Relaxed structures from a DFT study of interstitial Si in GaAlAs2 (P-4m2)

They can include metastable forms and reference structures, such as a clean host or a free molecule. Learned potentials proposed many of the starting structures, and made any amorphous part.

A periodic cell (Al24As48Ga24Si), relaxed in r2SCAN:
97
Lattice="8.0284 0 -11.3381 4.0142 12.0426 -5.6691 8.0284 4.0142 11.3381" pbc="T T T"
Al 10.047 6.03 -14.137
As 10.023 12.045 -12.758
As 14.037 12.045 -12.76
As 10.048 8.04 -12.742
Ga 8.035 4.011 -11.332
Ga 8.038 8.002 -11.333
Ga 12.049 8.031 -11.322
Ga 8.065 12.05 -11.271
Ga 12.033 12.048 -11.336
As 8.037 2.005 -9.911
As 8.043 6.009 -9.895
As 12.083 6.038 -9.891
As 8.021 10.014 -9.911
As 12.039 10.046 -9.913
As 16.055 14.034 -9.914
Al 6.022 2.008 -8.505
Al 10.053 2.006 -8.502
Al 6.042 5.997 -8.471
Al 10.064 6.029 -8.5
Al 6.028 10.013 -8.486
Al 10.03 10.033 -8.505
Al 14.05 10.066 -8.512
Al 14.054 14.05 -8.499
As 6.039 3.996 -7.068
As 10.042 4.017 -7.089
As 6.026 8.014 -7.072
As 10.029 8.033 -7.085
As 14.052 8.102 -7.063
As 6.015 12.038 -7.092
As 10.019 12.037 -7.099
As 14.062 12.053 -7.089
Ga 4.021 4.037 -5.668
Ga 8.026 8.025 -5.655
Ga 12.033 8.064 -5.673
Ga 12.039 12.036 -5.708
Ga 8.022 12.064 -5.659
Ga 8.04 4.009 -5.65
Ga 11.991 4.026 -5.602
Ga 16.047 12.093 -5.639
As 8.018 10.044 -4.253
As 12.044 14.056 -4.338
As 4.023 2.032 -4.237
As 8.031 2.005 -4.234
As 4.008 6.031 -4.235
As 8.033 6.018 -4.235
As 12.023 6.054 -4.244
As 3.994 10.04 -4.249
As 12.039 10.057 -4.243
As 16.056 10.133 -4.181
As 16.006 14.067 -4.195
Al 2.023 2.002 -2.834
Al 6.025 2.013 -2.822
Al 6.017 6.034 -2.836
Al 10.031 6.027 -2.821
Al 14.026 6 -2.845
Al 6.006 10.046 -2.845
Al 10.025 10.029 -2.843
Al 14.037 10.032 -2.812
Al 10.147 13.999 -2.799
Al 13.939 14.011 -2.796
Al 18.042 14.049 -2.832
As 2.021 4.006 -1.405
As 6.003 4.027 -1.432
As 10.057 4.015 -1.432
As 14.034 4.009 -1.416
As 6.01 8.046 -1.432
As 10.05 8.035 -1.427
As 14.064 8.006 -1.432
As 10.042 11.985 -1.378
As 14.033 11.998 -1.364
Ga 12.033 14.556 -0.878
Ga 8.03 4.027 -0.061
Ga 4.031 4.012 0.042
Ga 12.033 4.007 0.032
Ga 16.048 4.016 -0.004
Ga 12.058 7.966 -0.012
Ga 8.028 8.054 -0.038
Ga 8.014 12.026 -0.006
Ga 12.037 11.871 0.125
As 8.037 6.038 1.346
As 12.032 6.01 1.441
As 8.034 10.032 1.426
As 4.059 2.003 1.47
As 12.047 9.891 1.493
As 12.039 13.943 1.503
Al 6.112 6.109 2.849
Al 9.984 6.104 2.821
Al 10.021 14.04 2.848
Al 10.024 10.044 2.865
As 5.92 4.063 4.218
As 10.114 4.077 4.223
As 10.018 8.069 4.293
As 10.013 12.054 4.27
Si 8.007 5.318 4.82
Ga 8.016 8.168 5.742
Ga 12.032 12.045 5.671
As 8.024 6.082 7.091

A periodic cell (Al24As48Ga24Si, charge +1, atomic moments summing to 0.5 μB), relaxed in r2SCAN:
97
Lattice="8.0284 0 -11.3381 4.0142 12.0426 -5.6691 8.0284 4.0142 11.3381" pbc="T T T"
Al 10.028 10.031 -14.161
Al 10.053 6.029 -14.135
As 10.025 12.042 -12.754
As 14.038 12.04 -12.757
As 10.05 8.036 -12.737
Ga 8.034 4.008 -11.327
Ga 8.041 8.005 -11.329
Ga 12.053 8.033 -11.32
Ga 8.082 12.037 -11.254
Ga 12.036 12.044 -11.331
As 8.03 2.002 -9.91
As 8.038 6.01 -9.899
As 12.066 6.029 -9.896
As 8.036 10.008 -9.899
As 12.042 10.041 -9.909
As 16.047 14.027 -9.906
Al 6.021 2.006 -8.498
Al 10.037 2.001 -8.496
Al 6.039 6.002 -8.478
Al 10.054 6.026 -8.496
Al 6.061 10.015 -8.463
Al 10.046 10.032 -8.49
Al 14.051 10.06 -8.51
Al 14.041 14.044 -8.494
As 6.042 4 -7.073
As 10.047 4.014 -7.089
As 6.027 8.01 -7.065
As 10.031 8.028 -7.08
As 14.053 8.082 -7.059
As 6.01 12.042 -7.09
As 10.027 12.04 -7.088
As 14.053 12.048 -7.08
Ga 4.035 4.037 -5.662
Ga 8.042 4.008 -5.651
Ga 4.011 8.026 -5.657
Ga 12.029 8.052 -5.667
Ga 8.021 12.044 -5.666
Ga 12.038 12.037 -5.683
Ga 16.05 12.085 -5.653
Ga 20.062 16.052 -5.662
Ga 11.988 4.012 -5.591
Ga 8.031 8.02 -5.649
As 12.045 14.058 -4.283
As 4.028 2.028 -4.24
As 8.028 2.003 -4.238
As 4.013 6.027 -4.229
As 8.032 6.013 -4.235
As 12.021 6.044 -4.242
As 4 10.034 -4.244
As 8.019 10.037 -4.248
As 12.04 10.048 -4.24
As 16.055 10.146 -4.17
As 16.045 14.069 -4.224
Al 2.036 2.003 -2.832
Al 6.029 2.007 -2.821
Al 6.023 6.028 -2.829
Al 10.024 6.024 -2.818
Al 14.019 6.011 -2.842
Al 6.01 10.042 -2.841
Al 10.027 10.035 -2.843
Al 14.03 10.035 -2.807
Al 10.071 13.988 -2.849
Al 14.011 13.996 -2.841
As 2.014 4.005 -1.408
As 6.008 4.018 -1.427
As 10.046 4.01 -1.425
As 14.04 4.02 -1.414
As 6.01 8.041 -1.43
As 10.046 8.038 -1.427
As 14.062 8.011 -1.424
As 10.043 12.013 -1.388
As 14.032 12.023 -1.372
Ga 12.043 14.833 -0.629
Ga 4.026 4.015 0.025
Ga 8.026 4.018 -0.044
Ga 12.031 4.02 0.018
Ga 12.05 7.967 -0.011
Ga 8.026 8.058 -0.039
Ga 8.012 12.028 -0.004
Ga 12.035 11.871 0.077
As 8.032 6.035 1.347
As 4.02 2 1.439
As 12.032 6.006 1.446
As 8.034 10.032 1.425
As 12.049 9.906 1.472
As 12.038 13.858 1.552
Al 6.088 6.101 2.821
Al 9.982 6.098 2.812
Al 10.029 10.037 2.851
Al 9.989 14.043 2.874
As 5.934 4.024 4.21
As 10.118 4.034 4.218
As 10.029 8.061 4.296
As 10.024 12.039 4.271
Si 8.017 5.438 4.799
Ga 8.022 8.199 5.747
As 8.028 6.095 7.1

A periodic cell (Al24As48Ga24Si, charge +3, atomic moments summing to 0.5 μB), relaxed in r2SCAN:
97
Lattice="8.0284 0 -11.3381 4.0142 12.0426 -5.6691 8.0284 4.0142 11.3381" pbc="T T T"
As 10.054 8.039 -12.772
As 14.065 12.071 -12.774
As 10.027 12.014 -12.74
Ga 12.055 8.059 -11.351
Ga 12.027 12.06 -11.336
As 8.085 1.979 -9.902
As 12.083 6.042 -9.938
As 8.022 6.086 -9.946
As 8.03 10.055 -9.906
As 12.053 10.052 -9.928
As 16.057 14.037 -9.892
Si 10.1 1.951 -8.506
Al 7.974 4.077 -8.507
Al 10.118 6.102 -8.534
Al 10.046 10.054 -8.511
Al 14.052 10.054 -8.509
Al 14.058 14.053 -8.471
As 5.961 4.027 -7.066
As 10.071 3.964 -7.106
As 10.047 8.045 -7.077
As 14.044 8.049 -7.102
As 6.015 8.066 -7.069
As 6.037 12.044 -7.11
As 10.034 12.049 -7.076
As 14.043 12.043 -7.087
Ga 8.031 8.03 -5.676
Ga 12.066 8.047 -5.666
Ga 8.021 12.007 -5.678
Ga 16.041 12.049 -5.67
Ga 12.044 12.054 -5.664
Ga 12.186 4.004 -5.581
Ga 7.999 4.002 -5.534
As 8.041 10.027 -4.252
As 12.042 10.046 -4.252
As 16.053 10.04 -4.262
As 12.009 14.063 -4.257
As 16.038 14.053 -4.254
As 4.012 1.996 -4.241
As 8.026 1.981 -4.207
As 4.017 6.045 -4.232
As 8.033 6.048 -4.224
As 12.036 6.041 -4.249
As 4.006 10.021 -4.24
Al 14.056 6.019 -2.853
Al 6.031 10.032 -2.872
Al 14.052 10.044 -2.859
Al 18.047 10.061 -2.857
Al 14.024 14.065 -2.857
Al 18.04 14.05 -2.856
Al 6.002 2.012 -2.808
Al 6.012 6.032 -2.808
Al 10.049 6.027 -2.816
Al 10.048 10.031 -2.837
Al 10.045 14.049 -2.8
As 2.039 4.024 -1.462
As 14.015 12.051 -1.454
As 6.016 4.016 -1.403
As 10.028 4.025 -1.423
As 14.026 4.03 -1.423
As 10.032 8.037 -1.421
As 14.019 8.029 -1.442
As 6.031 8.06 -1.422
As 10.039 12.037 -1.426
Ga 16.07 8.061 -0.143
Ga 16.038 12.193 -0.117
Ga 4 4.042 -0.001
Ga 8.03 4.027 0.004
Ga 12.024 4.006 -0.002
Ga 8.035 8.036 0.002
Ga 12.028 8.035 -0.005
Ga 8.07 12.056 0.012
Ga 12.036 12.074 -0.007
As 3.995 2.001 1.433
As 8.039 6.031 1.416
As 12.038 6.026 1.4
As 8.017 10.045 1.408
As 12.004 10.05 1.39
As 12.033 14.066 1.413
Al 6.05 6.049 2.837
Al 10.036 6.021 2.832
Al 10.015 10.067 2.828
Al 13.947 10.138 2.828
Al 10.048 14.053 2.847
Al 14.036 14.053 2.811
Al 13.976 5.947 2.859
As 6.048 4.033 4.232
As 10.037 4.016 4.234
As 10.001 8.044 4.215
As 10.021 12.054 4.254
Ga 12.049 15.93 5.577
Ga 8.049 4.026 5.666
Ga 12.017 4.017 5.666
Ga 8.01 8.041 5.659
Ga 12.018 12.039 5.662
Ga 11.878 8.039 5.758
As 8.022 6.034 7.072
Al 10.016 6.016 8.481

A periodic cell (Al24As48Ga24Si, charge +2), relaxed in r2SCAN:
97
Lattice="8.0284 0 -11.3381 4.0142 12.0426 -5.6691 8.0284 4.0142 11.3381" pbc="T T T"
Al 10.058 6.072 -14.105
As 10.032 12.042 -12.768
As 14.049 12.036 -12.758
As 10.031 8.07 -12.737
Ga 12.037 12.053 -11.356
Ga 12.057 8.034 -11.342
As 8.039 1.991 -9.918
As 8.031 6.037 -9.922
As 12.021 6.02 -9.938
As 8.022 10.03 -9.914
As 12.017 10.052 -9.942
As 16.054 14.049 -9.919
Al 14.025 10.082 -8.563
Al 10.044 1.994 -8.5
Al 10.03 6.015 -8.505
Al 10.03 10.036 -8.508
As 6.137 4.006 -7.172
As 13.849 8.025 -7.221
As 10.06 4.01 -7.1
As 6.015 8.017 -7.089
As 9.997 8.028 -7.102
As 10.038 12.039 -7.093
As 14.037 12.044 -7.103
As 6.027 11.967 -7.039
Ga 4.227 4.019 -5.724
Ga 8.084 4.016 -5.66
Ga 12.049 4.005 -5.671
Ga 8.012 8.028 -5.668
Ga 12.04 12.045 -5.672
Ga 16.055 12.092 -5.723
Ga 20.049 16.049 -5.666
Ga 11.95 8.025 -5.642
Ga 8.058 12.03 -5.645
As 4.026 1.983 -4.261
As 8.03 2.01 -4.257
As 4.028 6.042 -4.258
As 8.033 6.022 -4.25
As 12.046 6.016 -4.251
As 16.045 10.052 -4.27
As 16.059 14.055 -4.255
As 4.016 10.041 -4.242
As 8.032 10.027 -4.243
As 12.037 10.037 -4.247
As 12.041 14.045 -4.249
Al 14.047 14.018 -2.859
Al 6.051 2.011 -2.814
Al 10.034 2.012 -2.844
Al 6.049 6.009 -2.817
Al 10.038 6.018 -2.833
Al 14.026 6.045 -2.813
Al 6.027 10.035 -2.834
Al 10.033 10.026 -2.829
Al 14.015 10.012 -2.815
Al 10.042 14.033 -2.834
Al 18.063 14.057 -2.85
Al 2.041 1.909 -2.734
As 1.994 4.002 -1.389
As 6.032 4.011 -1.409
As 10.034 4.014 -1.428
As 14.05 4.023 -1.435
As 6.024 8.026 -1.427
As 10.034 8.023 -1.422
As 14.039 8.028 -1.4
As 10.033 12.032 -1.421
As 14.043 12.029 -1.428
Ga 4.039 4 0.015
Ga 8.045 4.004 0.007
Ga 12.033 4.02 -0.016
Ga 8.03 8.025 -0.009
Ga 12.019 8.026 0.005
Ga 16.024 8.024 0.034
Ga 8.029 12.047 -0.006
Ga 12.029 12.033 -0.007
Ga 16.039 12.045 -0.005
Ga 16.055 16.013 -0.029
As 4.019 2.002 1.427
As 8.034 6.024 1.421
As 12.033 6.027 1.424
As 8.029 10.034 1.418
As 12.031 10.03 1.431
As 12.046 14.049 1.421
Al 6.004 5.966 2.779
Al 10.03 5.968 2.829
Al 14.053 5.985 2.8
Al 10.024 10.077 2.83
Al 14.052 10.057 2.806
Al 14.047 14.023 2.826
Al 10.03 14.065 2.815
As 6.019 4.008 4.241
As 10.045 3.979 4.229
As 10.037 12.065 4.237
As 10.038 8.02 4.267
Ga 7.744 8.049 5.494
Ga 8.043 3.961 5.613
Ga 12.035 12.077 5.648
Si 9.872 7.979 6.909
As 8.04 6.008 7.069

A periodic cell (Al12As24Ga12Si), relaxed in r2SCAN:
49
Lattice="-4.0142 -8.0284 -5.6691 4.0142 -8.0284 5.6691 -8.0284 4.0142 5.6691" pbc="T T T"
As -4.196 -6.401 -4.116
Al -2.079 -6.096 -2.871
Al -6.179 -6.131 -2.76
As -6.061 -4.066 -1.45
As -2.014 -4.056 -1.508
As -2.169 -12.136 -1.35
As -6.098 -8.128 -1.381
As -2.069 -8.1 -1.429
Ga -3.999 -4.008 -0.102
Ga -4.076 -8.103 0.034
Ga -0.052 -8.003 -0.039
Ga -0.041 -4.146 -0.012
Ga -8.054 -4.04 0.004
Ga -0.021 -0.336 0.112
As -3.961 -5.988 1.291
As -0.026 -6.089 1.429
As -8.026 -6.044 1.426
As -4.045 -2.057 1.401
As -8.082 -2.013 1.397
As -4.211 -10.06 1.535
As -0.03 -9.886 1.502
As -0.012 -2.271 1.52
Al -5.927 -5.844 2.676
Al -2.124 -10.099 2.812
Al 2.012 -10.046 2.842
Al -2.04 -6.066 2.82
Al -6.062 -1.98 2.815
Al -10 -6.12 2.882
Al 1.966 -6.098 2.883
Al -2.064 -2.093 2.859
Al -6.303 -9.956 3.1
As -5.657 -7.761 4.046
As -1.959 -8.086 4.22
As -6.062 -3.967 4.223
As -6.072 -12.088 4.318
As 2.019 -8.12 4.309
As -2.083 -4.083 4.266
As -6.061 -0.007 4.254
Si -8.318 -9.542 5.028
Ga -7.497 -7.506 5.576
Ga 0.005 -8.084 5.674
Ga -3.89 -7.999 5.689
Ga -4.072 -4 5.67
Ga -4.069 -0.045 5.697
Ga -0.141 -4.024 5.775
As -0.088 -6.081 7.106
As -4.034 -6.001 7.089
As -4.09 -2.019 7.114
Al -2.063 -6.024 8.536

A periodic cell (Al24As48Ga24Si), relaxed in r2SCAN:
97
Lattice="8.0284 0 -11.3381 4.0142 12.0426 -5.6691 8.0284 4.0142 11.3381" pbc="T T T"
Ga 12.033 11.995 -16.952
Al 10.04 6.049 -14.18
As 10.535 12.288 -12.895
As 10.026 8.009 -12.708
Ga 12.055 8.03 -11.334
Ga 12.31 12.115 -11.275
As 8.106 2.035 -9.998
As 8.015 5.875 -9.885
As 12.051 6.033 -9.902
As 7.89 9.796 -9.879
As 12.044 10.064 -9.935
As 16.063 14.041 -9.89
Al 6.145 2.179 -8.592
Al 9.99 10.044 -8.579
Al 10.055 2.018 -8.507
Al 10.035 6.009 -8.504
Al 6.012 6.055 -8.476
Al 14.04 10.033 -8.498
As 10.021 4.016 -7.082
As 6.035 4.081 -7.06
As 10.017 8.046 -7.127
As 14.046 8.024 -7.088
As 5.998 12.029 -7.083
As 9.987 12.036 -7.141
As 14.034 12.036 -7.086
As 5.973 8.043 -7.033
Ga 4.695 0.641 -5.708
Ga 12.023 8.016 -5.687
Ga 8.022 8.053 -5.678
Ga 8.01 12.044 -5.677
Ga 11.99 12.006 -5.723
Ga 16.045 12.037 -5.669
Ga 11.995 3.994 -5.649
Ga 8.042 4.06 -5.645
Ga 4.039 4.169 -5.648
Ga 3.989 8.129 -5.585
As 12.036 6.017 -4.25
As 12.007 10.022 -4.27
As 11.995 13.988 -4.299
As 16.016 14.056 -4.264
As 8.084 2.069 -4.199
As 4.032 6.122 -4.206
As 8.044 6.064 -4.231
As 8.008 10.047 -4.243
As 16.046 10.037 -4.237
As 4.094 2.266 -4.107
As 3.874 10.074 -4.096
Al 14.013 9.986 -2.858
Al 13.988 13.961 -2.893
Al 10.07 2.029 -2.783
Al 10.046 6.031 -2.816
Al 14.043 5.996 -2.832
Al 6.046 6.055 -2.807
Al 5.987 10.046 -2.832
Al 10.02 10.024 -2.831
Al 10.027 14.036 -2.847
Al 6.109 2.082 -2.749
Al 17.797 14.154 -2.574
As 2.051 4.027 -1.472
As 10.056 4.042 -1.385
As 14.067 4.003 -1.406
As 6.08 4.076 -1.358
As 10.045 8.029 -1.397
As 14.04 7.998 -1.424
As 6.044 8.053 -1.396
As 10.083 12.036 -1.429
As 14.046 11.97 -1.431
As 6.186 12.052 -1.423
Si 15.726 14.794 -0.723
Ga 16.099 7.991 -0.086
Ga 4.035 4.032 0.002
Ga 12.068 4.018 0.012
Ga 8.046 8.029 0.034
Ga 12.05 8.018 0.031
Ga 16.041 11.822 0.016
Ga 8.133 12.031 0.031
Ga 12.061 12.013 -0.002
Ga 8.072 4.022 0.061
As 4.019 2.018 1.405
As 12.045 10.032 1.446
As 11.993 14.016 1.437
As 8.066 6.03 1.476
As 12.081 6.013 1.47
As 8.042 10.035 1.457
Al 6.029 6.012 2.851
Al 10.073 6.004 2.894
Al 10.046 10.025 2.871
Al 10.015 14.026 2.874
Al 13.963 14.022 2.878
As 9.746 3.91 4.168
As 5.936 3.996 4.246
As 10.056 8.021 4.294
As 10.039 12.028 4.285
Ga 7.878 3.979 5.71
Ga 8.021 8.032 5.679
As 8.017 6.01 7.087
Al 10.02 5.993 8.5

A periodic cell (Al24As48Ga24Si), relaxed in r2SCAN:
97
Lattice="8.0284 0 -11.3381 4.0142 12.0426 -5.6691 8.0284 4.0142 11.3381" pbc="T T T"
Al 10.059 10.046 -14.155
As 10.112 8.096 -12.663
As 10.061 12.047 -12.733
As 14.059 12.02 -12.748
Ga 12.1 8.054 -11.264
Ga 12.069 12.03 -11.306
As 8.028 6.011 -9.959
As 8.014 10.017 -9.956
As 8.038 1.983 -9.927
As 12.027 5.981 -9.945
As 16.056 14.033 -9.92
As 12.099 10.044 -9.836
Al 6.043 1.991 -8.503
Al 10.034 1.974 -8.508
Al 6.044 6.017 -8.527
Al 10.016 5.99 -8.541
Al 10.014 10.021 -8.534
Al 14.054 14.036 -8.497
Al 14.097 10.004 -8.408
As 9.889 8.002 -7.156
As 6.118 4.012 -7.109
As 10.05 3.994 -7.113
As 13.836 7.889 -7.109
As 5.988 8.023 -7.112
As 6.006 12.045 -7.129
As 10.021 12.025 -7.115
As 14.069 12.049 -7.053
Ga 4.169 4.023 -5.664
Ga 8.081 4.008 -5.665
Ga 12.031 3.989 -5.673
Ga 7.957 8.017 -5.676
Ga 11.821 7.999 -5.709
Ga 8.011 12.019 -5.697
Ga 12.021 12.031 -5.678
Ga 16.112 12.315 -5.725
Si 14.842 7.688 -4.931
As 4.003 2.007 -4.274
As 12.004 5.993 -4.252
As 8.021 10.023 -4.258
As 12.009 10.004 -4.299
As 8.033 2.01 -4.235
As 4.091 6.032 -4.246
As 8.04 6.02 -4.246
As 4.024 10.035 -4.244
As 12.034 14.026 -4.243
As 16.058 14.181 -4.199
As 16.306 10.539 -4.116
Al 14.172 9.671 -3.162
Al 10.01 13.988 -2.859
Al 6.007 1.994 -2.846
Al 13.97 5.916 -2.762
Al 6.065 6.014 -2.814
Al 10.023 5.998 -2.822
Al 6.03 10.017 -2.829
Al 10.032 10.011 -2.848
Al 14.046 13.966 -2.827
Al 2.173 6.13 -2.736
As 14.084 11.854 -1.591
As 1.979 4.028 -1.47
As 13.995 3.942 -1.361
As 6.014 3.995 -1.423
As 10.013 4.001 -1.405
As 6.043 8.024 -1.398
As 10.052 8.014 -1.419
As 14.049 7.955 -1.402
As 10.037 12.002 -1.426
Ga 12.134 12.002 -0.117
Ga 16.016 12.019 -0.071
Ga 3.986 3.98 -0.036
Ga 8.011 3.989 0.012
Ga 12.003 4.079 0.039
Ga 8.054 8.02 0.006
Ga 12.052 8.042 0.009
Ga 16.048 8 -0.007
Ga 8.038 12.014 0.012
Ga 16.05 16.042 -0.02
As 3.994 1.979 1.397
As 8.012 6.013 1.432
As 12.098 10.071 1.364
As 12.059 13.963 1.373
As 12.038 6.067 1.454
As 8.041 10.011 1.457
Al 5.985 5.919 2.805
Al 10.014 5.986 2.834
Al 10.114 10.11 2.751
Al 14.046 14.04 2.804
Al 10.059 14.054 2.79
As 10.308 8.091 4.108
As 5.995 3.94 4.229
As 10.032 3.976 4.224
As 10.067 12.078 4.211
Ga 8.015 3.864 5.6
Ga 8.697 8.715 5.706
Ga 12.041 12.052 5.665
Ga 12.034 16.039 5.651
As 7.916 5.708 7.17
Al 10.004 6.029 8.46

A periodic cell (Al12As24Ga12Si, charge +1, atomic moments summing to 0.4 μB), relaxed in r2SCAN:
49
Lattice="-4.0142 -8.0284 -5.6691 4.0142 -8.0284 5.6691 -8.0284 4.0142 5.6691" pbc="T T T"
Al -6.008 -6.021 -2.855
Al -2.021 -6.075 -2.845
As -2.013 -12.061 -1.458
As -6.007 -4.013 -1.455
As -1.977 -4.038 -1.49
As -1.997 -8.08 -1.448
As -6 -8.012 -1.448
Ga -8.026 -4.077 -0.06
Ga -3.983 -3.975 -0.065
Ga -0.062 -12.129 0
Ga -3.955 -11.988 -0.001
Ga -3.994 -8.049 -0.02
As 0.065 -6.044 1.327
As -0.001 -14.115 1.407
As -0.012 -10.087 1.381
As -4.018 -10.019 1.429
As -8.033 -6.058 1.364
As -3.967 -5.997 1.364
As -8.021 -2.144 1.443
As -3.974 -1.992 1.373
As 0.034 -2.04 1.357
Al -6.025 -10.116 2.816
Al -2.007 -10.049 2.799
Al -10.029 -6.055 2.795
Al -6.051 -6.136 2.779
Al -1.888 -5.956 2.76
Al 2.001 -6.035 2.824
Al -5.967 -2.043 2.779
Al -1.95 -1.945 2.773
As -6.031 -12.112 4.193
As -6.111 -8.16 4.24
As 2.017 -8.056 4.187
As -1.999 -8.023 4.206
As -5.996 -4.058 4.197
As -1.909 -3.915 4.216
As -6.006 -0.035 4.163
Si -3.969 -6.023 4.254
Ga 0.028 -8.005 5.642
Ga -8.02 -4.078 5.639
Ga -7.998 -0.01 5.594
Ga -4.011 0.004 5.593
Ga -4.078 -8.245 5.674
Ga -3.952 -3.84 5.677
As -4.013 -6.062 6.993
As 0.033 -6.001 7.044
As -4.017 -1.929 7.106
Al -1.977 -6.062 8.423
Al -6.039 -6.045 8.444
Ga -4.011 -4.051 11.292

A periodic cell (Al12As24Ga12Si, charge +1, atomic moments summing to 0.5 μB), relaxed in r2SCAN:
49
Lattice="-4.0142 -8.0284 -5.6691 4.0142 -8.0284 5.6691 -8.0284 4.0142 5.6691" pbc="T T T"
Ga -4.023 -8.023 -5.662
Al -6.036 -6.045 -2.876
Al -2.028 -5.998 -2.838
As -1.794 -11.873 -1.513
As -6.038 -4.037 -1.474
As -6.075 -8.053 -1.449
As -2.031 -7.993 -1.432
As -2.034 -4.002 -1.432
Ga -3.722 -11.555 -0.04
Ga -4.057 -7.972 -0.049
Ga -0.035 -8.015 -0.004
Ga -4.035 -4.077 -0.024
Ga -8.025 -4.003 -0.045
Ga -0.03 -4.004 -0.021
As -0.014 -14.033 1.4
As -0.017 -10.001 1.432
As -7.998 -6.002 1.35
As -4.062 -6.04 1.411
As -0.036 -5.998 1.393
As -8.047 -2.035 1.424
As 0.012 -2.009 1.411
As -4.057 -9.848 1.533
As -4.028 -2.193 1.508
Al -9.982 -5.899 2.743
Al -2.048 -6.089 2.791
Al -6.05 -6.034 2.835
Al -1.968 -2.031 2.83
Al -6.126 -10.063 2.861
Al -1.993 -10.041 2.855
Al 1.973 -10.025 2.851
Al 1.857 -5.987 2.949
Al -6.064 -2.048 2.864
As -6.044 -12.07 4.238
As -5.996 -8.044 4.236
As -2.022 -8.073 4.292
As 1.98 -8.048 4.291
As -6.067 -4.048 4.261
As -2.125 -4.045 4.283
As -6.053 -0.032 4.251
Si -0.3 -5.658 4.78
Ga -0.012 -8.289 5.737
Ga -4.031 -8.067 5.69
Ga -7.933 -7.98 5.706
Ga -4.054 -0.03 5.682
Ga -4.121 -4.006 5.757
As -0.113 -6.194 7.126
As -4.076 -6.049 7.091
As -4.124 -2.002 7.153
Al -2.115 -6.06 8.534

A periodic cell (Al12As24Ga12Si, charge +2), relaxed in r2SCAN:
49
Lattice="-4.0142 -8.0284 -5.6691 4.0142 -8.0284 5.6691 -8.0284 4.0142 5.6691" pbc="T T T"
Al -5.975 -6.008 -2.844
As -6.025 -3.995 -1.47
As -1.997 -3.993 -1.451
As -2.008 -12.014 -1.43
As -6.008 -8.023 -1.417
As -2.018 -7.987 -1.429
Si -3.974 -10.032 -1.283
Ga -4.014 -3.962 -0.063
Ga -8.021 -3.971 -0.042
Ga -4.015 -7.792 0.107
As -7.951 -5.997 1.345
As 0 -14.022 1.385
As -4.018 -10.036 1.386
As 0.02 -10.014 1.405
As -0.014 -5.998 1.399
As -8.028 -1.999 1.404
As -4.058 -1.995 1.378
As 0.028 -1.969 1.361
As -4.016 -5.856 1.502
Al -9.936 -5.985 2.716
Al -2.051 -1.993 2.733
Al -6.064 -10.016 2.822
Al -1.969 -10.017 2.805
Al -1.968 -6.009 2.842
Al 1.976 -6.013 2.805
Al -10.044 -1.959 2.789
Al -6.042 -1.99 2.826
Al -6.039 -5.987 2.871
As -6.011 -12.025 4.212
As -6.016 -8.015 4.222
As -2.034 -8.017 4.217
As 2.004 -8.001 4.218
As -6.031 -3.979 4.242
As -6.028 -0.003 4.239
As -1.997 -4.002 4.261
Ga -8.025 -11.982 5.615
Ga -0.011 -8.055 5.609
Ga -8.028 -0.002 5.643
Ga -7.998 -7.99 5.671
Ga -4.022 -8.017 5.664
Ga -8.015 -3.998 5.682
Ga -4.04 -3.997 5.692
Ga -4.037 -0.01 5.661
Ga -0.003 -4.233 5.779
As -4.007 -6.014 7.07
As -4.038 -1.989 7.086
As -0.001 -6.164 7.168
Al -6.001 -5.996 8.486
Al -2.043 -6.025 8.523

A periodic cell (Al12As24Ga12Si, charge +4), relaxed in HSE06:
49
Lattice="-4.0142 -8.0284 -5.6691 4.0142 -8.0284 5.6691 -8.0284 4.0142 5.6691" pbc="T T T"
Al -6.06 -6.152 -2.786
As -1.985 -8.05 -1.457
As -1.947 -4.135 -1.462
As -1.978 -12.082 -1.426
As -5.992 -8.119 -1.411
As -6.032 -4.049 -1.408
Ga -4.008 -8.057 -0.002
Ga -8.168 -4.085 0.117
Ga -4.016 -4.106 0.133
As -3.984 -10.077 1.373
As 0.034 -10.026 1.406
As -7.966 -6.106 1.413
As -3.987 -2.054 1.418
As 0.021 -2.037 1.447
As 0.112 -14.098 1.47
As -3.975 -6.113 1.453
As 0.025 -6.066 1.479
As -8.01 -2.031 1.452
Al -0.018 -12.021 2.831
Al -5.984 -10.046 2.786
Al -2.072 -9.977 2.835
Al -9.968 -6.078 2.801
Al -5.986 -6.061 2.836
Si -9.933 -2.108 2.836
Al -1.995 -2.083 2.85
Al -1.991 -6.061 2.879
Al -5.974 -2.084 2.873
As -5.965 -12.057 4.188
As -5.94 -8.071 4.214
As -5.966 -0.05 4.215
As -1.977 -8.061 4.288
As 2.01 -8.066 4.258
As -5.935 -4.085 4.255
As -1.958 -4.063 4.252
Ga -7.951 -8.027 5.532
Ga -7.977 3.817 5.538
Ga -7.951 -3.872 5.559
Ga 0.021 -8.084 5.692
Ga -3.997 -8.039 5.673
Ga 0.038 -4.058 5.657
Ga -3.937 -4.038 5.68
Ga -3.982 -0.074 5.664
Ga -7.812 -0.048 5.782
As -3.915 -6.055 7.068
As 0.062 -6.059 7.061
As -3.976 -2.05 7.083
Al -1.931 -6.073 8.493
Al -5.879 -5.994 8.453
Al -5.944 -2.046 8.503
